Relaxed surfaces of Hf2CoGe2 (C2/m)

Miller indices refer to the conventional cell with roughly a = 9.8 Å, b = 3.9 Å, c = 9.6 Å, beta = 116.8°. A slab's termination, or an adsorbate's site, needn't be the most stable one. Unless it was free, the lattice is the bulk crystal's, which may come from another functional.

A (001) slab with O added as an adsorbate (4 Co, 8 Ge, 8 Hf and 1 O atoms), relaxed in r2SCAN with the first 10 atoms held:
21
Lattice="1.9536 4.8623 0 -5.8607 4.8623 0 0 0 21.6479" pbc="T T F"
Ge 0 1.856 6.128
Ge -1.954 6.718 6.128
Hf -1.954 3.846 6.419
Hf -3.907 8.708 6.419
Hf -3.907 6.026 8.049
Hf 0 6.026 8.049
Co -3.907 3.365 8.07
Co 0 3.365 8.07
Ge -1.954 4.061 9.173
Ge -3.907 8.923 9.173
Ge -0.004 1.741 10.028
Ge -1.952 6.595 10.016
Co -1.963 2.384 11.007
Co -3.895 7.325 11.009
Hf -3.854 4.554 11.058
Hf -0.074 4.632 11.121
Ge -3.892 9.025 12.753
Hf 0.348 1.925 12.964
Ge -1.986 3.721 12.974
Hf -2.309 6.69 12.99
O -3.9 6.55 14.116

A (001) slab (4 Co, 8 Ge and 8 Hf atoms), relaxed in r2SCAN with the first 10 atoms held:
20
Lattice="1.9536 4.8623 0 -5.8607 4.8623 0 0 0 21.6479" pbc="T T F"
Ge 0 1.856 6.128
Ge -1.954 6.718 6.128
Hf -1.954 3.846 6.419
Hf -3.907 8.708 6.419
Hf -3.907 6.026 8.049
Hf 0 6.026 8.049
Co -3.907 3.365 8.07
Co 0 3.365 8.07
Ge -1.954 4.061 9.173
Ge -3.907 8.923 9.173
Ge -0.001 1.746 9.98
Ge -1.955 6.613 9.979
Co -1.954 2.444 11.086
Hf -3.905 4.644 11.098
Hf -0.004 4.646 11.099
Co -3.908 7.303 11.081
Hf -0.004 1.969 12.733
Hf -1.953 6.831 12.734
Ge -1.955 3.957 13.027
Ge -3.908 8.819 13.017
